Relaxed structures: P63/mmc Hf(10-10) on P42/mnm CoGa3(100)

7 cells of Hf(10-10) on 3 of CoGa3(100), with [1-21-3] along [010]; the film is strained by +3.6% and +1.3% in the plane and −1.0% along its normal. The learned potential PET-MAD placed the film on the substrate, for up to three pairs of terminations. DFT then relaxed up to 6 Å on each side of the interface, with the rest of the substrate held and the rest of the film rigid, and the same atoms of each slab alone.

The interface (Co24Ga72Hf70), relaxed in r2SCAN+rVV10:
166
Lattice="6.1609 0 0 0 19.0642 0 0 0 38.4" pbc="T T F"
Ga 3.22 0.008 6.829
Ga 3.22 6.363 6.829
Ga 3.22 12.717 6.829
Ga 0.973 1.493 7.746
Ga 0.966 4.848 7.744
Ga 0.973 7.848 7.746
Ga 0.966 11.203 7.744
Ga 0.973 14.203 7.746
Ga 0.966 17.558 7.744
Co 5.306 -0.002 7.875
Co 5.306 6.353 7.875
Co 5.306 12.708 7.875
Ga 3.977 1.74 8.732
Ga 3.974 4.611 8.726
Ga 3.977 8.095 8.732
Ga 3.974 10.966 8.726
Ga 3.977 14.449 8.732
Ga 3.974 17.321 8.726
Co 2.08 3.175 9.006
Co 2.08 9.53 9.006
Co 2.08 15.884 9.006
Ga 6.116 3.18 9.885
Ga 6.116 9.534 9.885
Ga 6.116 15.889 9.885
Ga 6.099 -0.001 9.963
Ga 6.099 6.354 9.963
Ga 6.099 12.709 9.963
Ga 2.146 1.627 10.832
Ga 2.151 4.729 10.828
Ga 2.146 7.982 10.832
Ga 2.151 11.084 10.828
Ga 2.146 14.337 10.832
Ga 2.151 17.439 10.828
Co 4.02 3.177 10.853
Co 4.02 9.531 10.853
Co 4.02 15.886 10.853
Co 0.959 0 12.05
Ga 5.2 1.536 12.042
Ga 5.198 4.819 12.039
Co 0.959 6.354 12.05
Ga 5.2 7.891 12.042
Ga 5.198 11.174 12.039
Co 0.959 12.709 12.05
Ga 5.2 14.246 12.042
Ga 5.198 17.529 12.039
Ga 3.08 0 12.978
Ga 3.08 3.177 12.978
Ga 3.08 6.355 12.978
Ga 3.08 9.532 12.978
Ga 3.08 12.709 12.978
Ga 3.08 15.887 12.978
Ga 0.956 4.831 13.939
Ga 0.919 7.846 13.906
Ga 0.905 11.16 13.911
Ga 0.913 17.586 13.937
Co 5.202 0.021 14.037
Co 5.185 6.33 13.968
Co 5.177 12.736 13.955
Ga 0.906 14.232 13.966
Ga 0.981 1.516 14.063
Co 2.113 9.458 15.017
Ga 4.158 10.909 14.964
Co 2.272 3.293 15.12
Ga 4.013 14.407 15.078
Co 2.078 15.95 15.057
Ga 3.885 17.516 15.236
Ga 3.923 1.562 15.291
Ga 4.135 4.663 15.341
Ga 3.818 7.842 15.261
Ga 0.21 3.294 16.024
Ga 6.124 9.26 15.965
Ga 6.048 16.117 15.971
Ga 6.119 6.455 16.12
Ga 5.892 12.612 16.193
Ga 6.121 0.057 16.333
Ga 1.972 11.232 16.435
Ga 1.867 14.415 16.765
Co 3.974 9.635 16.896
Co 3.937 15.727 17.021
Ga 2.187 5.128 17.121
Co 4.506 2.846 17.221
Ga 2.113 17.214 17.239
Ga 1.963 8.576 17.663
Ga 3.065 0.766 17.793
Ga 0.505 1.925 18.14
Ga 5.862 10.578 18.149
Co 1.127 12.653 18.115
Ga 5.648 14.467 18.114
Ga 4.927 7.907 18.187
Ga 4.601 5.234 18.302
Co 0.634 6.496 18.31
Ga 5.289 17.134 18.425
Ga 3.139 11.3 18.527
Co 0.917 18.699 18.553
Ga 2.748 3.154 18.675
Ga 3.332 13.831 18.664
Hf 0.547 4.285 19.798
Hf 2.513 6.785 19.815
Hf 4.751 1.5 19.947
Hf 1.354 15.308 19.888
Hf 3.046 17.976 19.917
Hf 5.666 12.504 20.113
Hf 4.114 9.569 20.163
Hf 1.027 9.603 20.45
Hf 1.774 1.51 20.712
Hf 5.473 6.884 20.747
Hf 4.432 15.309 20.726
Hf 2.568 12.471 20.892
Hf 0.024 17.942 20.88
Hf 3.655 4.221 20.987
Hf 3.997 0.194 22.622
Hf 5.824 2.89 22.617
Hf 1.397 5.584 22.636
Hf 3.071 8.255 22.599
Hf 2.277 16.537 22.63
Hf 4.953 11.059 22.665
Hf 0.506 13.892 22.662
Hf 0.033 8.33 23.435
Hf 0.947 0.191 23.5
Hf 2.727 2.88 23.51
Hf 4.488 5.615 23.52
Hf 1.84 11.062 23.456
Hf 3.592 13.791 23.463
Hf 5.333 16.556 23.517
Hf 4.906 1.539 25.334
Hf 0.505 4.263 25.334
Hf 2.266 6.986 25.334
Hf 4.026 9.71 25.334
Hf 5.786 12.433 25.334
Hf 1.386 15.156 25.334
Hf 3.146 17.88 25.334
Hf 1.824 1.539 26.215
Hf 3.584 4.263 26.215
Hf 5.345 6.986 26.215
Hf 0.944 9.71 26.215
Hf 2.704 12.433 26.215
Hf 4.465 15.156 26.215
Hf 0.064 17.88 26.215
Hf 4.022 0.181 28.067
Hf 5.783 2.904 28.067
Hf 1.382 5.628 28.067
Hf 3.142 8.351 28.067
Hf 4.902 11.074 28.067
Hf 0.502 13.798 28.067
Hf 2.262 16.521 28.067
Hf 0.946 0.181 28.947
Hf 2.706 2.904 28.947
Hf 4.466 5.628 28.947
Hf 0.065 8.351 28.947
Hf 1.826 11.074 28.947
Hf 3.586 13.798 28.947
Hf 5.346 16.521 28.947
Hf 4.904 1.536 30.732
Hf 0.504 4.259 30.732
Hf 2.264 6.983 30.732
Hf 4.024 9.706 30.732
Hf 5.784 12.43 30.732
Hf 1.384 15.153 30.732
Hf 3.144 17.877 30.732
Hf 1.818 1.538 31.549
Hf 3.578 4.262 31.549
Hf 5.338 6.985 31.549
Hf 0.938 9.709 31.549
Hf 2.698 12.432 31.549
Hf 4.458 15.156 31.549
Hf 0.058 17.879 31.549

The strained slab of P63/mmc Hf(10-10) alone (Hf70), relaxed in r2SCAN+rVV10:
70
Lattice="6.1609 0 0 0 19.0642 0 0 0 25.6" pbc="T T F"
Hf 4.864 1.611 7.03
Hf 0.455 4.331 7.027
Hf 2.218 7.059 7.027
Hf 3.979 9.778 7.03
Hf 5.739 12.5 7.029
Hf 1.346 15.228 7.03
Hf 3.099 17.941 7.03
Hf 1.79 1.608 7.843
Hf 3.552 4.329 7.843
Hf 5.31 7.05 7.841
Hf 0.914 9.774 7.845
Hf 2.673 12.497 7.846
Hf 4.433 15.222 7.845
Hf 0.034 17.945 7.844
Hf 3.991 0.246 9.629
Hf 5.751 2.97 9.631
Hf 1.353 5.694 9.629
Hf 3.111 8.415 9.63
Hf 4.872 11.141 9.63
Hf 0.472 13.863 9.63
Hf 2.231 16.586 9.632
Hf 0.913 0.247 10.506
Hf 2.672 2.97 10.507
Hf 4.434 5.693 10.508
Hf 0.035 8.416 10.505
Hf 1.794 11.138 10.506
Hf 3.552 13.862 10.508
Hf 5.315 16.589 10.507
Hf 4.872 1.601 12.359
Hf 0.471 4.325 12.359
Hf 2.232 7.048 12.359
Hf 3.992 9.772 12.359
Hf 5.752 12.495 12.359
Hf 1.351 15.219 12.359
Hf 3.112 17.942 12.359
Hf 1.79 1.601 13.239
Hf 3.55 4.325 13.239
Hf 5.311 7.048 13.239
Hf 0.91 9.772 13.239
Hf 2.67 12.495 13.239
Hf 4.43 15.219 13.239
Hf 0.03 17.942 13.239
Hf 3.988 0.243 15.091
Hf 5.748 2.966 15.091
Hf 1.348 5.69 15.091
Hf 3.108 8.413 15.091
Hf 4.868 11.137 15.091
Hf 0.468 13.86 15.091
Hf 2.228 16.584 15.091
Hf 0.911 0.243 15.972
Hf 2.671 2.966 15.972
Hf 4.432 5.69 15.972
Hf 0.031 8.413 15.972
Hf 1.791 11.137 15.972
Hf 3.552 13.86 15.972
Hf 5.312 16.584 15.972
Hf 4.87 1.598 17.757
Hf 0.469 4.322 17.757
Hf 2.23 7.045 17.757
Hf 3.99 9.768 17.757
Hf 5.75 12.492 17.757
Hf 1.349 15.215 17.757
Hf 3.11 17.939 17.757
Hf 1.784 1.601 18.573
Hf 3.544 4.324 18.573
Hf 5.304 7.048 18.573
Hf 0.904 9.771 18.573
Hf 2.664 12.494 18.573
Hf 4.424 15.218 18.573
Hf 0.024 17.941 18.573

The interface (Co24Ga72Hf70), relaxed in r2SCAN+rVV10:
166
Lattice="6.1609 0 0 0 19.0642 0 0 0 38.4" pbc="T T F"
Ga 0.929 1.575 7.069
Ga 0.928 4.783 7.068
Ga 0.929 7.929 7.069
Ga 0.928 11.137 7.068
Ga 0.929 14.284 7.069
Ga 0.928 17.492 7.068
Co 5.425 0.004 7.169
Co 5.425 6.359 7.169
Co 5.425 12.714 7.169
Ga 3.896 1.667 7.822
Ga 3.894 4.695 7.823
Ga 3.896 8.021 7.822
Ga 3.894 11.049 7.823
Ga 3.896 14.376 7.822
Ga 3.894 17.404 7.823
Co 2.094 3.179 8.279
Co 2.094 9.534 8.279
Co 2.094 15.888 8.279
Ga 6.078 3.181 9.168
Ga 6.078 9.536 9.168
Ga 6.078 15.89 9.168
Ga 6.082 0 9.258
Ga 6.082 6.355 9.258
Ga 6.082 12.709 9.258
Ga 2.181 1.614 10.1
Ga 2.185 4.742 10.099
Ga 2.181 7.969 10.1
Ga 2.185 11.097 10.099
Ga 2.181 14.324 10.1
Ga 2.185 17.451 10.099
Co 4.008 3.176 10.15
Co 4.008 9.531 10.15
Co 4.008 15.886 10.15
Co 0.966 0 11.327
Ga 5.197 1.536 11.321
Ga 5.197 4.819 11.318
Co 0.966 6.355 11.327
Ga 5.197 7.891 11.321
Ga 5.197 11.174 11.318
Co 0.966 12.71 11.327
Ga 5.197 14.246 11.321
Ga 5.197 17.528 11.318
Ga 3.08 0 12.263
Ga 3.08 3.177 12.263
Ga 3.08 6.355 12.263
Ga 3.08 9.532 12.263
Ga 3.08 12.709 12.263
Ga 3.08 15.887 12.263
Ga 0.904 4.802 13.234
Co 5.2 6.36 13.187
Ga 0.946 7.861 13.224
Ga 0.958 11.13 13.224
Co 5.24 12.675 13.224
Ga 0.96 14.263 13.201
Ga 0.96 17.541 13.203
Co 5.219 0.036 13.259
Ga 0.917 1.569 13.292
Ga 4.157 14.399 14.332
Co 2.141 3.221 14.379
Ga 3.996 4.731 14.385
Ga 4.05 8.015 14.366
Co 2.154 9.473 14.394
Ga 4.153 10.958 14.382
Co 2.185 15.905 14.402
Ga 4.002 17.486 14.427
Ga 4.125 1.724 14.478
Ga 6.004 6.426 15.38
Ga 0.037 12.709 15.363
Ga 0.105 15.928 15.379
Ga 6.14 18.888 15.442
Ga 0.106 9.465 15.51
Ga 0.136 3.803 15.773
Co 4.17 15.892 16.143
Ga 1.909 1.812 16.242
Co 4.038 3.295 16.229
Ga 2.338 11.066 16.249
Ga 2.255 14.285 16.201
Co 4.089 9.423 16.261
Ga 2.129 7.929 16.471
Ga 2.184 17.294 16.581
Ga 2.351 4.822 16.782
Ga 5.467 1.727 17.237
Ga 5.154 11.231 17.342
Co 1.081 12.699 17.428
Co 0.574 6.086 17.528
Ga 4.468 7.382 17.51
Co 0.868 19.055 17.603
Ga 5.505 14.326 17.691
Ga 5.198 17.494 17.841
Ga 3.148 0.285 17.89
Ga 4.64 4.927 18.067
Ga 3.324 15.576 18.218
Ga 0.432 8.379 18.332
Ga 3.193 2.754 18.402
Ga 3.297 12.918 18.396
Ga 1.477 10.668 18.573
Hf 0.7 3.961 19.428
Hf 2.312 6.543 19.42
Hf 4.01 9.494 19.368
Hf 5.01 0.853 19.784
Hf 1.284 14.615 19.794
Hf 5.629 12.14 19.854
Hf 2.931 17.566 19.924
Hf 5.399 6.645 20.21
Hf 1.915 1.271 20.484
Hf 4.329 14.719 20.638
Hf 6.111 17.329 20.625
Hf 3.671 4.031 20.697
Hf 0.901 9.284 20.801
Hf 2.502 11.975 20.8
Hf 1.31 5.271 22.259
Hf 3.198 7.91 22.288
Hf 5.808 2.522 22.358
Hf 4.789 10.63 22.404
Hf 3.988 18.84 22.431
Hf 0.379 13.407 22.479
Hf 2.147 16.071 22.456
Hf 2.679 2.547 23.249
Hf 0.908 18.862 23.161
Hf 4.407 5.216 23.302
Hf 0.055 7.946 23.32
Hf 3.513 13.367 23.318
Hf 5.264 16.117 23.308
Hf 1.745 10.63 23.367
Hf 4.851 1.129 25.123
Hf 0.45 3.853 25.123
Hf 2.21 6.576 25.123
Hf 3.97 9.299 25.123
Hf 5.731 12.023 25.123
Hf 1.33 14.746 25.123
Hf 3.09 17.47 25.123
Hf 1.769 1.129 26.003
Hf 3.529 3.853 26.003
Hf 5.289 6.576 26.003
Hf 0.889 9.299 26.003
Hf 2.649 12.023 26.003
Hf 4.409 14.746 26.003
Hf 0.009 17.47 26.003
Hf 5.727 2.494 27.855
Hf 1.327 5.218 27.855
Hf 3.087 7.941 27.855
Hf 4.847 10.664 27.855
Hf 0.446 13.388 27.855
Hf 2.207 16.111 27.855
Hf 3.967 18.835 27.855
Hf 2.65 2.494 28.736
Hf 4.41 5.217 28.736
Hf 0.01 7.941 28.736
Hf 1.77 10.664 28.736
Hf 3.53 13.388 28.736
Hf 5.291 16.111 28.736
Hf 0.89 18.835 28.736
Hf 4.849 1.126 30.521
Hf 0.448 3.849 30.521
Hf 2.208 6.573 30.521
Hf 3.969 9.296 30.521
Hf 5.729 12.02 30.521
Hf 1.328 14.743 30.521
Hf 3.089 17.466 30.521
Hf 1.762 1.128 31.337
Hf 3.523 3.852 31.337
Hf 5.283 6.575 31.337
Hf 0.882 9.299 31.337
Hf 2.643 12.022 31.337
Hf 4.403 14.746 31.337
Hf 0.002 17.469 31.337

The interface (Co24Ga72Hf70), relaxed in r2SCAN+rVV10:
166
Lattice="6.1609 0 0 0 19.0642 0 0 0 38.4" pbc="T T F"
Ga 3.028 3.172 6.889
Ga 3.028 9.526 6.889
Ga 3.028 15.881 6.889
Ga 3.258 0.029 7.066
Ga 3.258 6.384 7.066
Ga 3.258 12.738 7.066
Ga 0.927 1.476 8.042
Ga 0.918 4.862 8.036
Ga 0.927 7.831 8.042
Ga 0.918 11.217 8.036
Ga 0.927 14.185 8.042
Ga 0.918 17.572 8.036
Co 5.282 6.353 8.224
Co 5.282 12.707 8.224
Co 5.282 19.062 8.224
Ga 4.003 1.695 9.17
Ga 3.999 4.654 9.154
Ga 4.003 8.049 9.17
Ga 3.999 11.008 9.154
Ga 4.003 14.404 9.17
Ga 3.999 17.363 9.154
Co 2.089 3.175 9.304
Co 2.089 9.53 9.304
Co 2.089 15.884 9.304
Ga 6.128 3.181 10.214
Ga 6.128 9.536 10.214
Ga 6.128 15.891 10.214
Ga 6.136 6.352 10.29
Ga 6.136 12.707 10.29
Ga 6.136 19.061 10.29
Ga 2.131 1.645 11.166
Co 4.021 3.177 11.199
Ga 2.136 4.711 11.163
Ga 2.131 8 11.166
Co 4.021 9.532 11.199
Ga 2.136 11.066 11.163
Ga 2.131 14.355 11.166
Co 4.021 15.887 11.199
Ga 2.136 17.421 11.163
Co 0.956 0 12.371
Ga 5.228 1.55 12.394
Ga 5.228 4.804 12.394
Co 0.956 6.355 12.371
Ga 5.228 7.905 12.394
Ga 5.228 11.159 12.394
Co 0.956 12.709 12.371
Ga 5.228 14.26 12.394
Ga 5.228 17.514 12.394
Ga 3.08 0 13.327
Ga 3.08 3.177 13.327
Ga 3.08 6.355 13.327
Ga 3.08 9.532 13.327
Ga 3.08 12.709 13.327
Ga 3.08 15.887 13.327
Ga 0.978 14.38 14.082
Co 5.221 0.015 14.244
Ga 0.952 11.036 14.212
Ga 0.971 17.501 14.206
Ga 0.933 1.568 14.262
Ga 0.945 4.837 14.342
Co 5.224 6.377 14.331
Co 5.202 12.693 14.25
Ga 0.942 7.962 14.371
Ga 4.096 1.665 15.441
Co 2.162 3.157 15.426
Ga 3.992 14.321 15.443
Ga 4.115 4.649 15.486
Co 2.166 15.888 15.456
Ga 3.931 17.547 15.472
Ga 4.149 8.113 15.557
Co 2.226 9.534 15.628
Ga 4.039 11.06 15.585
Ga 0.201 13.244 16.19
Ga 0.063 16.092 16.34
Ga 0.172 18.979 16.319
Ga 6.112 6.407 16.515
Ga 0.099 2.949 16.584
Ga 0.248 10.696 16.686
Co 4.099 15.935 17.157
Ga 2.111 4.569 17.338
Ga 2.359 1.423 17.372
Co 4.039 3.133 17.358
Co 4.481 9.514 17.61
Ga 2.181 14.574 17.614
Ga 0.682 8.562 17.822
Ga 2.998 7.56 17.91
Ga 2.322 17.325 17.907
Ga 2.469 10.809 17.957
Co 0.763 12.62 18.278
Ga 5.388 14.42 18.415
Ga 5.192 17.618 18.369
Co 0.91 0.038 18.504
Ga 4.865 1.232 18.489
Ga 5.357 4.684 18.497
Co 1.036 6.248 18.62
Ga 4.675 11.839 18.569
Hf 1.111 2.545 19.699
Hf 5.07 7.765 19.701
Hf 3.036 5.32 19.851
Hf 0.496 10.563 19.962
Hf 2.373 13.186 20.004
Hf 3.813 15.942 20.016
Hf 2.635 18.9 20.434
Hf 0.846 16.119 20.533
Hf 4.369 2.704 20.743
Hf 1.845 7.931 20.69
Hf 5.701 18.953 20.659
Hf 3.607 10.494 20.766
Hf 5.358 13.269 20.878
Hf 0.105 5.227 20.955
Hf 0.678 1.424 22.621
Hf 2.305 3.886 22.649
Hf 3.989 6.578 22.559
Hf 5.736 9.2 22.569
Hf 3.035 14.645 22.649
Hf 1.376 11.909 22.658
Hf 4.707 17.203 22.668
Hf 1.679 17.499 23.238
Hf 3.678 1.087 23.324
Hf 0.017 14.671 23.446
Hf 5.321 3.911 23.513
Hf 0.933 6.586 23.476
Hf 2.666 9.243 23.461
Hf 4.447 11.928 23.456
Hf 1.355 2.452 25.294
Hf 3.115 5.176 25.294
Hf 4.875 7.899 25.294
Hf 0.475 10.622 25.294
Hf 2.235 13.346 25.294
Hf 3.995 16.069 25.294
Hf 5.755 18.793 25.294
Hf 4.434 2.452 26.175
Hf 0.033 5.176 26.175
Hf 1.794 7.899 26.175
Hf 3.554 10.622 26.175
Hf 5.314 13.346 26.175
Hf 0.913 16.069 26.175
Hf 2.674 18.793 26.175
Hf 0.471 1.093 28.026
Hf 2.231 3.817 28.026
Hf 3.992 6.54 28.026
Hf 5.752 9.264 28.026
Hf 1.351 11.987 28.026
Hf 3.111 14.711 28.026
Hf 4.872 17.434 28.026
Hf 3.555 1.093 28.907
Hf 5.315 3.817 28.907
Hf 0.915 6.54 28.907
Hf 2.675 9.264 28.907
Hf 4.435 11.987 28.907
Hf 0.035 14.711 28.907
Hf 1.795 17.434 28.907
Hf 1.353 2.449 30.692
Hf 3.113 5.172 30.692
Hf 4.873 7.896 30.692
Hf 0.473 10.619 30.692
Hf 2.233 13.342 30.692
Hf 3.993 16.066 30.692
Hf 5.754 18.789 30.692
Hf 4.428 2.451 31.509
Hf 0.027 5.175 31.509
Hf 1.787 7.898 31.509
Hf 3.547 10.622 31.509
Hf 5.308 13.345 31.509
Hf 0.907 16.069 31.509
Hf 2.667 18.792 31.509
